Relaxed structures: P6/mmm LaZn5(10-10) on Fm-3m TiN(100)

4 cells of LaZn5(10-10) on 10 of TiN(100), with [0001] along [001]; the film is strained by +1.2% and −2.2% in the plane and +0.6% along its normal. The learned potential PET-MAD placed the film on the substrate, for up to three pairs of terminations. DFT then relaxed up to 6 Å on each side of the interface, with the rest of the substrate held and the rest of the film rigid, and the same atoms of each slab alone.

The interface (12 La, 60 N, 60 Ti and 60 Zn atoms), relaxed in r2SCAN+rVV10:
192
Lattice="2.9929 2.9929 0 -14.9645 14.9645 0 0 0 38.4" pbc="T T F"
N 0.001 0 6.66
N -2.991 2.993 6.66
N 0.001 2.993 6.66
N -5.984 5.985 6.66
N -2.991 5.985 6.66
N -8.977 8.978 6.66
N -5.984 8.978 6.66
N -11.97 11.971 6.66
N -8.977 11.971 6.66
N -11.97 14.964 6.66
Ti 1.497 1.494 6.843
Ti -1.496 4.487 6.843
Ti 1.497 4.487 6.843
Ti -4.489 7.48 6.843
Ti -1.496 7.48 6.843
Ti -7.482 10.473 6.843
Ti -4.489 10.473 6.843
Ti -10.475 13.466 6.843
Ti -7.482 13.466 6.843
Ti -10.475 16.459 6.843
N 1.496 1.495 8.824
Ti -0.002 2.991 8.844
Ti 2.991 2.991 8.844
N -1.497 4.488 8.824
N 1.496 4.488 8.824
Ti -2.995 5.984 8.844
Ti -0.002 5.984 8.844
N -4.49 7.48 8.824
N -1.497 7.48 8.824
Ti -5.988 8.977 8.844
Ti -2.995 8.977 8.844
N -7.482 10.473 8.824
N -4.49 10.473 8.824
Ti -8.981 11.97 8.844
Ti -5.988 11.97 8.844
N -10.475 13.466 8.824
N -7.482 13.466 8.824
Ti -11.974 14.962 8.844
Ti -8.981 14.962 8.844
N -10.475 16.459 8.824
Ti 1.494 1.496 10.924
Ti -1.499 4.489 10.924
Ti 1.494 4.489 10.924
Ti -4.492 7.482 10.924
Ti -1.499 7.482 10.924
Ti -7.485 10.475 10.924
Ti -4.492 10.475 10.924
Ti -10.478 13.468 10.924
Ti -7.485 13.468 10.924
Ti -10.478 16.461 10.924
N 0 2.992 10.954
N 2.992 2.992 10.954
N -2.993 5.984 10.954
N 0 5.984 10.954
N -5.986 8.977 10.954
N -2.993 8.977 10.954
N -8.979 11.97 10.954
N -5.986 11.97 10.954
N -11.972 14.963 10.954
N -8.979 14.963 10.954
N 1.498 1.497 13.025
N -1.507 4.481 13.037
N 1.491 4.487 13.024
N -4.499 7.473 13.037
N -10.468 10.484 13.036
N -7.482 10.478 13.025
N -4.492 10.471 13.024
N -13.46 13.476 13.036
N -10.464 13.481 13.05
Ti 0 0.003 13.063
Ti -0.004 2.989 13.063
Ti -3.007 5.973 13.071
Ti -0.01 5.973 13.068
N -1.511 7.469 13.05
Ti -8.977 8.98 13.063
Ti -5.99 8.976 13.063
Ti -3.006 8.97 13.068
Ti -11.961 11.983 13.071
Ti -8.968 11.979 13.068
Ti -11.966 14.976 13.068
Ti 1.495 1.499 15.127
Ti 1.494 4.487 15.127
Ti -7.481 10.475 15.127
Ti -4.494 10.474 15.127
N 0.006 0.009 15.167
N -0.009 2.983 15.167
Ti -1.534 4.468 15.157
N -3.031 5.949 15.196
N -0.032 5.963 15.181
Ti -4.512 7.446 15.156
Ti -1.535 7.445 15.197
N -3.017 8.949 15.181
N -8.97 8.986 15.167
N -5.997 8.971 15.167
Ti -10.456 10.51 15.156
N -11.937 12.007 15.195
N -8.958 12 15.18
Ti -13.434 13.488 15.156
Ti -10.44 13.504 15.197
N -11.944 14.986 15.18
Ti 0.018 2.993 17.172
Ti 2.971 2.992 17.172
N -1.52 4.426 17.232
Ti -0.019 5.888 17.227
N -4.554 7.46 17.232
Ti -5.986 8.998 17.172
Ti -3.092 8.961 17.227
N -10.414 10.496 17.232
Ti -8.882 11.988 17.225
Ti -5.988 11.951 17.172
N -13.448 13.53 17.232
Ti -11.956 15.063 17.225
N 1.476 1.519 17.305
N 1.513 4.467 17.302
Ti -3.059 5.922 17.261
N -7.461 10.456 17.305
N -4.513 10.493 17.302
Ti -11.909 12.035 17.259
N -1.57 7.41 17.373
N -10.405 13.54 17.371
Zn -1.764 4.17 19.26
Zn -4.811 7.217 19.261
Zn -10.155 10.747 19.258
Zn -13.198 13.791 19.258
La -1.645 7.336 20.053
La -10.33 13.616 20.051
La 0.014 1.502 20.264
La -7.479 8.995 20.264
Zn 0.124 4.864 20.432
Zn -4.117 9.105 20.431
Zn -7.848 11.871 20.456
Zn -12.075 16.098 20.456
Zn -1.904 3.714 21.877
Zn -5.267 7.077 21.876
Zn -9.69 10.899 21.88
Zn -13.046 14.255 21.88
Zn 0.605 3.942 22.732
Zn -5.04 9.587 22.731
Zn -6.91 11.385 22.743
Zn -12.561 17.037 22.742
Zn -1.162 5.854 22.944
Zn -3.128 7.82 22.945
Zn -8.834 13.148 22.941
Zn -10.799 15.112 22.942
Zn -3.64 5.343 23.152
Zn -11.314 12.633 23.164
Zn 0.007 1.512 23.474
Zn -7.472 8.99 23.474
Zn 1.505 3.002 25.108
La -1.865 3.378 25.111
Zn -2.236 6.743 25.108
La -5.606 7.119 25.111
Zn -5.977 10.484 25.108
La -9.348 10.86 25.111
Zn -9.718 14.225 25.108
La -13.089 14.601 25.111
Zn 0.008 1.51 26.703
Zn -3.733 5.251 26.703
Zn -7.475 8.992 26.703
Zn -11.216 12.733 26.703
Zn 0.574 3.933 27.423
Zn -1.309 5.816 27.421
Zn -3.167 7.674 27.423
Zn -5.05 9.557 27.421
Zn -6.909 11.415 27.423
Zn -8.791 13.298 27.421
Zn -10.65 15.156 27.423
Zn -12.533 17.04 27.421
Zn -1.865 3.379 28.186
Zn -5.606 7.12 28.186
Zn -9.347 10.861 28.186
Zn -13.088 14.602 28.186
Zn -0.37 4.874 29.668
Zn -4.111 8.616 29.668
Zn -7.853 12.357 29.668
Zn -11.594 16.098 29.668
La 0.009 1.511 29.844
La -3.732 5.252 29.844
La -7.474 8.993 29.844
La -11.215 12.734 29.844
Zn -1.864 3.378 31.563
Zn -5.605 7.12 31.563
Zn -9.347 10.861 31.563
Zn -13.088 14.602 31.563
Zn 0.604 3.901 31.876
Zn -1.344 5.855 31.875
Zn -3.137 7.643 31.876
Zn -5.086 9.596 31.875
Zn -6.878 11.384 31.876
Zn -8.827 13.337 31.875
Zn -10.62 15.125 31.876
Zn -12.568 17.078 31.875

The strained slab of P6/mmm LaZn5(10-10) alone (12 La and 60 Zn atoms), relaxed in r2SCAN+rVV10:
72
Lattice="2.9929 2.9929 0 -14.9645 14.9645 0 0 0 25.6" pbc="T T F"
Zn -2.182 3.699 6.468
Zn -5.285 6.801 6.468
Zn -9.664 11.181 6.468
Zn -12.767 14.284 6.468
La -2.239 6.745 6.961
La -9.72 14.228 6.955
La 0.011 1.511 7.643
Zn -0.121 4.634 7.643
Zn -4.35 8.863 7.643
La -7.473 8.995 7.643
Zn -7.605 12.118 7.646
Zn -11.83 16.343 7.647
Zn -2.069 3.59 9.068
Zn -5.393 6.914 9.068
Zn -9.553 11.074 9.068
Zn -12.874 14.395 9.068
Zn 0.576 3.94 9.957
Zn -5.043 9.559 9.957
Zn -6.905 11.422 9.957
Zn -8.766 13.281 10.05
Zn -12.526 17.042 9.957
Zn -1.284 5.798 10.053
Zn -3.185 7.699 10.054
Zn -10.667 15.181 10.051
Zn -3.731 5.253 10.287
Zn -11.213 12.735 10.298
Zn 0.011 1.514 10.738
Zn -7.471 8.995 10.738
Zn 1.51 3.007 12.3
La -1.861 3.383 12.303
Zn -2.231 6.748 12.3
La -5.602 7.124 12.303
Zn -5.972 10.489 12.3
La -9.343 10.866 12.303
Zn -9.714 14.231 12.3
La -13.084 14.607 12.303
Zn 0.012 1.515 13.895
Zn -3.729 5.256 13.895
Zn -7.47 8.998 13.895
Zn -11.211 12.739 13.895
Zn 0.578 3.938 14.615
Zn -1.305 5.822 14.613
Zn -3.163 7.679 14.615
Zn -5.046 9.563 14.613
Zn -6.904 11.421 14.615
Zn -8.787 13.304 14.613
Zn -10.645 15.162 14.615
Zn -12.528 17.045 14.613
Zn -1.86 3.385 15.378
Zn -5.601 7.126 15.378
Zn -9.342 10.867 15.378
Zn -13.084 14.608 15.378
Zn -0.366 4.88 16.86
Zn -4.107 8.621 16.86
Zn -7.848 12.362 16.86
Zn -11.589 16.103 16.86
La 0.013 1.516 17.036
La -3.728 5.257 17.036
La -7.469 8.998 17.036
La -11.21 12.739 17.036
Zn -1.86 3.384 18.755
Zn -5.601 7.125 18.755
Zn -9.342 10.866 18.755
Zn -13.083 14.607 18.755
Zn 0.608 3.907 19.068
Zn -1.34 5.86 19.067
Zn -3.133 7.648 19.068
Zn -5.081 9.601 19.067
Zn -6.874 11.389 19.068
Zn -8.822 13.342 19.067
Zn -10.615 15.13 19.068
Zn -12.563 17.084 19.067

The interface (12 La, 60 N, 60 Ti and 60 Zn atoms), relaxed in r2SCAN+rVV10:
192
Lattice="2.9929 2.9929 0 -14.9645 14.9645 0 0 0 38.4" pbc="T T F"
N 0.001 0 6.749
N -2.991 2.993 6.749
N 0.001 2.993 6.749
N -5.984 5.985 6.749
N -2.991 5.985 6.749
N -8.977 8.978 6.749
N -5.984 8.978 6.749
N -11.97 11.971 6.749
N -8.977 11.971 6.749
N -11.97 14.964 6.749
Ti 1.497 1.494 6.931
Ti -1.496 4.487 6.931
Ti 1.497 4.487 6.931
Ti -4.489 7.48 6.931
Ti -1.496 7.48 6.931
Ti -7.482 10.473 6.931
Ti -4.489 10.473 6.931
Ti -10.475 13.466 6.931
Ti -7.482 13.466 6.931
Ti -10.475 16.459 6.931
N 1.496 1.495 8.912
Ti -0.002 2.991 8.932
Ti 2.991 2.991 8.932
N -1.497 4.488 8.912
N 1.496 4.488 8.912
Ti -2.995 5.984 8.932
Ti -0.002 5.984 8.932
N -4.49 7.48 8.912
N -1.497 7.48 8.912
Ti -5.988 8.977 8.932
Ti -2.995 8.977 8.932
N -7.482 10.473 8.912
N -4.49 10.473 8.912
Ti -8.981 11.97 8.932
Ti -5.988 11.97 8.932
N -10.475 13.466 8.912
N -7.482 13.466 8.912
Ti -11.974 14.962 8.932
Ti -8.981 14.962 8.932
N -10.475 16.459 8.912
Ti 1.494 1.496 11.012
N 0 2.992 11.042
N 2.992 2.992 11.042
Ti -1.499 4.489 11.012
Ti 1.494 4.489 11.012
N -2.993 5.984 11.042
N 0 5.984 11.042
Ti -4.492 7.482 11.012
Ti -1.499 7.482 11.012
N -5.986 8.977 11.042
N -2.993 8.977 11.042
Ti -7.485 10.475 11.012
Ti -4.492 10.475 11.012
N -8.979 11.97 11.042
N -5.986 11.97 11.042
Ti -10.478 13.468 11.012
Ti -7.485 13.468 11.012
N -11.972 14.963 11.042
N -8.979 14.963 11.042
Ti -10.478 16.461 11.012
N 1.495 1.495 13.125
Ti -0.003 2.994 13.145
N -1.498 4.489 13.107
N 1.496 4.488 13.106
Ti -2.994 5.984 13.145
Ti -0.002 5.985 13.13
N -4.492 7.482 13.126
N -1.5 7.483 13.106
N -7.484 10.475 13.135
N -4.492 10.475 13.126
N -10.477 13.468 13.135
N -7.484 13.467 13.126
N -10.476 16.46 13.126
Ti -5.99 8.98 13.169
Ti -2.999 8.983 13.159
Ti -8.981 11.971 13.173
Ti -5.984 11.968 13.168
Ti -11.971 14.962 13.17
Ti -8.984 14.967 13.169
Ti -11.969 17.952 13.16
Ti 1.48 1.511 15.248
N -0.007 2.997 15.234
Ti -1.498 4.489 15.207
Ti 1.486 4.497 15.208
N -2.99 5.98 15.234
Ti -4.476 7.467 15.248
Ti -1.49 7.473 15.208
Ti -4.481 10.463 15.246
Ti -7.484 13.467 15.248
Ti -10.488 16.471 15.246
N 2.982 3.002 15.278
N -0.002 5.985 15.25
N -5.983 8.973 15.29
N -2.985 8.969 15.278
Ti -7.484 10.476 15.26
N -8.981 11.971 15.297
N -5.982 11.966 15.295
Ti -10.476 13.467 15.26
N -11.979 14.968 15.29
N -8.985 14.969 15.295
Ti -0.061 3.051 17.239
Ti -2.936 5.926 17.24
Ti 2.976 3.008 17.328
N -1.498 4.489 17.345
N 1.477 4.506 17.295
N -1.481 7.464 17.295
Ti -5.959 8.949 17.31
Ti -2.979 8.963 17.327
Ti -8.981 11.971 17.337
Ti -5.981 11.965 17.338
N -7.484 13.468 17.328
Ti -12.002 14.993 17.31
Ti -8.987 14.97 17.338
N 1.472 1.519 17.381
Ti -0.002 5.985 17.358
N -4.468 7.459 17.381
N -7.473 10.464 17.403
N -4.469 10.453 17.371
N -10.488 13.478 17.404
N -10.499 16.483 17.372
Zn 1.05 1.942 19.34
Zn -4.047 7.039 19.339
Zn -7.315 10.307 19.454
Zn -10.645 13.637 19.454
Zn -1.498 4.489 19.58
Zn 0.945 5.039 20.143
Zn -0.947 6.931 20.143
Zn -4.771 10.756 20.159
Zn -10.197 16.181 20.156
Zn 2.829 3.155 20.417
Zn -2.831 8.816 20.417
Zn -6.537 12.522 20.356
Zn -8.431 14.415 20.357
Zn -8.98 11.972 20.515
Zn -5.361 8.353 20.914
Zn -12.599 15.591 20.912
La 0.266 2.726 22.319
La -3.261 6.252 22.318
Zn -0.001 5.986 22.489
Zn -3.763 9.748 22.538
Zn -7.484 13.469 22.526
Zn -11.205 17.189 22.538
La -7.165 10.156 22.562
La -10.796 13.787 22.562
Zn -1.498 4.49 24.107
Zn -5.196 8.189 24.055
Zn -8.98 11.972 24.15
Zn -12.764 15.755 24.055
Zn -2.06 2.062 24.862
Zn 2.803 3.18 24.863
Zn -5.801 5.803 24.862
Zn -0.938 6.921 24.863
Zn -9.542 9.544 24.862
Zn -4.679 10.662 24.863
Zn -13.283 13.285 24.862
Zn -8.42 14.403 24.863
Zn 0.371 2.624 25.625
Zn -3.37 6.365 25.625
Zn -7.111 10.107 25.625
Zn -10.852 13.848 25.625
Zn 1.87 4.111 27.176
La -1.5 4.495 27.184
Zn -1.871 7.852 27.176
La -5.242 8.236 27.184
Zn -5.612 11.593 27.176
La -8.983 11.977 27.184
Zn -9.353 15.334 27.176
La -12.724 15.718 27.184
Zn 0.367 2.62 28.762
Zn -3.374 6.362 28.762
Zn -7.115 10.103 28.762
Zn -10.857 13.844 28.762
Zn 2.779 3.2 29.512
Zn 0.946 5.033 29.505
Zn -0.963 6.941 29.512
Zn -2.795 8.774 29.505
Zn -4.704 10.683 29.512
Zn -6.537 12.515 29.505
Zn -8.445 14.424 29.512
Zn -10.278 16.256 29.505
Zn -1.502 4.489 30.274
Zn -5.243 8.23 30.274
Zn -8.984 11.971 30.274
Zn -12.725 15.712 30.274
Zn -0.004 5.983 31.739
Zn -3.745 9.724 31.739
Zn -7.486 13.465 31.739
Zn -11.227 17.206 31.739
La 0.368 2.619 31.866
La -3.373 6.36 31.866
La -7.114 10.101 31.866
La -10.855 13.842 31.866

The strained slab of P6/mmm LaZn5(10-10) alone (12 La and 60 Zn atoms), relaxed in r2SCAN+rVV10:
72
Lattice="2.9929 2.9929 0 -14.9645 14.9645 0 0 0 25.6" pbc="T T F"
Zn 0.373 2.618 6.586
Zn -3.368 6.359 6.586
Zn -7.109 10.1 6.586
Zn -10.851 13.841 6.586
Zn -1.498 4.488 7.019
Zn -5.239 8.229 7.019
Zn -8.98 11.97 7.019
Zn -12.721 15.711 7.019
Zn 2.807 3.177 7.308
Zn 0.933 5.051 7.308
Zn -0.935 6.918 7.308
Zn -2.808 8.792 7.308
Zn -4.676 10.659 7.308
Zn -6.55 12.533 7.308
Zn -8.417 14.4 7.308
Zn -10.291 16.274 7.308
La 0.376 2.618 9.579
Zn -2.991 2.993 9.577
La -3.365 6.359 9.579
Zn -6.732 6.734 9.577
La -7.106 10.1 9.579
Zn -10.474 10.475 9.577
La -10.848 13.841 9.579
Zn -14.215 14.216 9.577
Zn -1.494 4.49 11.171
Zn -5.235 8.231 11.171
Zn -8.976 11.972 11.171
Zn -12.717 15.713 11.171
Zn -0.185 0.186 11.938
Zn -2.055 2.061 11.938
Zn -3.926 3.928 11.938
Zn -5.796 5.802 11.938
Zn -7.667 7.669 11.938
Zn -9.537 9.543 11.938
Zn -11.409 11.41 11.938
Zn -13.278 13.284 11.938
Zn 0.376 2.624 12.701
Zn -3.365 6.365 12.701
Zn -7.106 10.106 12.701
Zn -10.848 13.847 12.701
Zn -1.118 1.118 14.252
La -1.496 4.494 14.26
Zn -4.859 4.859 14.252
La -5.237 8.235 14.26
Zn -8.6 8.6 14.252
La -8.978 11.976 14.26
Zn -12.341 12.341 14.252
La -12.719 15.718 14.26
Zn 0.372 2.62 15.837
Zn -3.37 6.361 15.837
Zn -7.111 10.102 15.837
Zn -10.852 13.843 15.837
Zn 2.783 3.2 16.588
Zn 0.951 5.033 16.581
Zn -0.958 6.941 16.588
Zn -2.791 8.774 16.581
Zn -4.699 10.682 16.588
Zn -6.532 12.515 16.581
Zn -8.44 14.423 16.588
Zn -10.273 16.256 16.581
Zn -1.497 4.489 17.35
Zn -5.238 8.23 17.35
Zn -8.979 11.971 17.35
Zn -12.72 15.712 17.35
Zn 0.001 5.982 18.815
Zn -3.74 9.724 18.815
Zn -7.481 13.465 18.815
Zn -11.223 17.206 18.815
La 0.373 2.618 18.942
La -3.368 6.359 18.942
La -7.109 10.101 18.942
La -10.85 13.842 18.942

The interface (12 La, 60 N, 60 Ti and 60 Zn atoms), relaxed in r2SCAN+rVV10:
192
Lattice="2.9929 2.9929 0 -14.9645 14.9645 0 0 0 40.32" pbc="T T F"
N 0.001 0 7.402
N -2.991 2.993 7.402
N 0.001 2.993 7.402
N -5.984 5.985 7.402
N -2.991 5.985 7.402
N -8.977 8.978 7.402
N -5.984 8.978 7.402
N -11.97 11.971 7.402
N -8.977 11.971 7.402
N -11.97 14.964 7.402
Ti 1.497 1.494 7.584
Ti -1.496 4.487 7.584
Ti 1.497 4.487 7.584
Ti -4.489 7.48 7.584
Ti -1.496 7.48 7.584
Ti -7.482 10.473 7.584
Ti -4.489 10.473 7.584
Ti -10.475 13.466 7.584
Ti -7.482 13.466 7.584
Ti -10.475 16.459 7.584
N 1.496 1.495 9.565
Ti -0.002 2.991 9.585
Ti 2.991 2.991 9.585
N -1.497 4.488 9.565
N 1.496 4.488 9.565
Ti -2.995 5.984 9.585
Ti -0.002 5.984 9.585
N -4.49 7.48 9.565
N -1.497 7.48 9.565
Ti -5.988 8.977 9.585
Ti -2.995 8.977 9.585
N -7.482 10.473 9.565
N -4.49 10.473 9.565
Ti -8.981 11.97 9.585
Ti -5.988 11.97 9.585
N -10.475 13.466 9.565
N -7.482 13.466 9.565
Ti -11.974 14.962 9.585
Ti -8.981 14.962 9.585
N -10.475 16.459 9.565
Ti 1.494 1.496 11.665
N 0 2.992 11.695
N 2.992 2.992 11.695
Ti -1.499 4.489 11.665
Ti 1.494 4.489 11.665
N -2.993 5.984 11.695
N 0 5.984 11.695
Ti -4.492 7.482 11.665
Ti -1.499 7.482 11.665
N -5.986 8.977 11.695
N -2.993 8.977 11.695
Ti -7.485 10.475 11.665
Ti -4.492 10.475 11.665
N -8.979 11.97 11.695
N -5.986 11.97 11.695
Ti -10.478 13.468 11.665
Ti -7.485 13.468 11.665
N -11.972 14.963 11.695
N -8.979 14.963 11.695
Ti -10.478 16.461 11.665
N -7.484 10.472 13.739
N 1.495 1.496 13.794
Ti -0.001 2.992 13.826
Ti 2.988 2.996 13.829
N -1.497 4.488 13.795
N 1.496 4.489 13.783
Ti -2.992 5.983 13.83
Ti 0.003 5.98 13.83
N -4.486 7.476 13.777
N -1.495 7.479 13.786
Ti -5.984 8.974 13.793
Ti -2.991 8.974 13.816
N -4.489 10.472 13.757
Ti -8.983 11.972 13.787
Ti -5.987 11.968 13.788
N -10.481 13.471 13.771
N -7.485 13.467 13.752
Ti -11.974 14.964 13.827
Ti -8.982 14.966 13.812
N -10.478 16.462 13.784
Ti -7.484 10.471 15.817
N -8.978 11.965 15.848
Ti -7.476 13.456 15.844
Ti -1.507 4.501 15.941
Ti 1.498 4.487 15.904
N -3.001 5.993 15.941
Ti -4.503 7.493 15.903
Ti -1.497 7.482 15.911
N -5.991 8.979 15.86
N -3.004 8.988 15.924
Ti -4.5 10.48 15.854
N -5.989 11.969 15.895
Ti -10.466 13.456 15.887
N -14.957 14.957 15.946
N -11.963 14.955 15.93
N -8.969 14.951 15.919
Ti -13.452 16.446 15.94
Ti -10.473 16.457 15.908
N -2.995 2.997 15.952
N 0.002 2.99 15.956
Ti -6.052 9.036 17.805
Ti -8.936 11.919 17.784
Ti -11.885 14.876 17.933
Ti -0.021 0.024 17.965
N -1.491 1.492 17.999
Ti -2.967 2.969 17.967
Ti 0.007 2.987 18.005
Ti -6.003 6.003 17.971
Ti -3.064 6.056 17.954
N -7.491 10.476 17.953
Ti -5.995 11.972 17.972
Ti -8.95 14.935 17.973
N -1.513 4.508 18.137
N -4.542 7.534 18.088
N -1.521 7.506 18.06
N -4.51 10.486 18.066
N -10.419 13.41 18.076
N -7.472 13.448 18.053
N -13.439 16.434 18.123
N -10.448 16.433 18.074
Zn -1.419 1.44 20.459
La -5.335 8.369 20.609
La -9.417 12.459 20.638
La -1.712 4.726 20.697
Zn -5.175 5.209 20.691
Zn -12.585 12.623 20.744
La -13.119 16.134 20.664
Zn -8.911 8.947 20.805
Zn -7.372 10.401 22.179
Zn 0.083 2.939 22.259
Zn -3.571 6.596 22.267
Zn -11.236 14.264 22.264
Zn -0.493 0.522 23.042
Zn -2.334 2.362 23.027
Zn -4.173 4.202 22.973
Zn -7.924 7.959 23.015
Zn -9.844 9.88 23.05
Zn -13.616 13.648 22.97
Zn -6.054 6.087 23.096
Zn -11.721 11.755 23.11
Zn -1.789 4.811 23.818
Zn -5.529 8.555 23.764
Zn -9.258 12.286 23.766
Zn -12.998 16.022 23.805
La 0.087 2.934 25.363
Zn -3.268 3.298 25.399
La -3.654 6.675 25.385
Zn -7.011 7.043 25.379
La -7.393 10.419 25.359
Zn -10.764 10.797 25.383
La -11.135 14.157 25.388
Zn -14.514 14.545 25.396
Zn -1.781 4.807 27
Zn -5.522 8.548 27
Zn -9.263 12.29 27
Zn -13.005 16.031 27
Zn -0.472 0.499 27.763
Zn -2.342 2.374 27.763
Zn -4.213 4.24 27.763
Zn -6.083 6.115 27.763
Zn -7.954 7.982 27.763
Zn -9.824 9.856 27.763
Zn -11.695 11.723 27.763
Zn -13.565 13.597 27.763
Zn 0.09 2.934 28.484
Zn -3.651 6.675 28.484
Zn -7.392 10.417 28.484
Zn -11.134 14.158 28.484
Zn -1.41 1.434 30.074
La -1.78 4.805 30.062
Zn -5.151 5.175 30.074
La -5.522 8.546 30.062
Zn -8.892 8.917 30.074
La -9.263 12.287 30.062
Zn -12.633 12.658 30.074
La -13.004 16.029 30.062
Zn 0.082 2.929 32.042
Zn -3.659 6.67 32.042
Zn -7.4 10.412 32.042
Zn -11.141 14.153 32.042
Zn -0.444 0.461 32.278
Zn -2.386 2.405 32.277
Zn -4.185 4.202 32.278
Zn -6.128 6.146 32.277
Zn -7.926 7.944 32.278
Zn -9.869 9.887 32.277
Zn -11.667 11.685 32.278
Zn -13.61 13.628 32.277
Zn -1.791 4.801 33.039
Zn -5.533 8.542 33.039
Zn -9.274 12.283 33.039
Zn -13.015 16.024 33.039

The strained slab of P6/mmm LaZn5(10-10) alone (12 La and 60 Zn atoms), relaxed in r2SCAN+rVV10:
72
Lattice="2.9929 2.9929 0 -14.9645 14.9645 0 0 0 25.6" pbc="T T F"
La -1.758 4.792 6.643
La -5.499 8.532 6.647
La -9.24 12.273 6.643
La -12.982 16.015 6.645
Zn -1.385 1.426 6.689
Zn -5.125 5.165 6.689
Zn -8.87 8.911 6.689
Zn -12.608 12.649 6.689
Zn 0.112 2.922 8.167
Zn -3.628 6.662 8.168
Zn -7.37 10.404 8.168
Zn -11.11 14.144 8.168
Zn -7.914 7.955 8.949
Zn -0.432 0.473 8.952
Zn -2.336 2.377 8.952
Zn -4.174 4.215 8.954
Zn -6.078 6.119 8.951
Zn -9.818 9.859 8.955
Zn -11.656 11.697 8.952
Zn -13.56 13.601 8.952
Zn -1.759 4.793 9.733
Zn -5.5 8.535 9.736
Zn -9.241 12.276 9.733
Zn -12.982 16.017 9.735
La 0.112 2.923 11.281
Zn -3.254 3.297 11.308
La -3.629 6.664 11.281
Zn -6.995 7.038 11.308
La -7.371 10.405 11.281
Zn -10.736 10.779 11.308
La -11.112 14.146 11.281
Zn -14.477 14.52 11.308
Zn -1.757 4.795 12.907
Zn -5.498 8.537 12.907
Zn -9.239 12.278 12.907
Zn -12.981 16.019 12.907
Zn -0.448 0.488 13.67
Zn -2.318 2.362 13.67
Zn -4.189 4.229 13.67
Zn -6.059 6.103 13.67
Zn -7.93 7.97 13.67
Zn -9.8 9.845 13.67
Zn -11.671 11.711 13.67
Zn -13.541 13.586 13.67
Zn 0.114 2.923 14.391
Zn -3.627 6.664 14.391
Zn -7.369 10.405 14.391
Zn -11.11 14.146 14.391
Zn -1.386 1.423 15.981
La -1.757 4.793 15.969
Zn -5.127 5.164 15.981
La -5.498 8.535 15.969
Zn -8.868 8.905 15.981
La -9.239 12.276 15.969
Zn -12.609 12.646 15.981
La -12.98 16.017 15.969
Zn 0.106 2.917 17.95
Zn -3.635 6.659 17.95
Zn -7.376 10.4 17.95
Zn -11.118 14.141 17.95
Zn -0.42 0.45 18.185
Zn -2.362 2.393 18.184
Zn -4.161 4.191 18.185
Zn -6.104 6.134 18.184
Zn -7.902 7.932 18.185
Zn -9.845 9.875 18.184
Zn -11.643 11.673 18.185
Zn -13.586 13.616 18.184
Zn -1.768 4.789 18.946
Zn -5.509 8.531 18.946
Zn -9.25 12.272 18.946
Zn -12.991 16.013 18.946
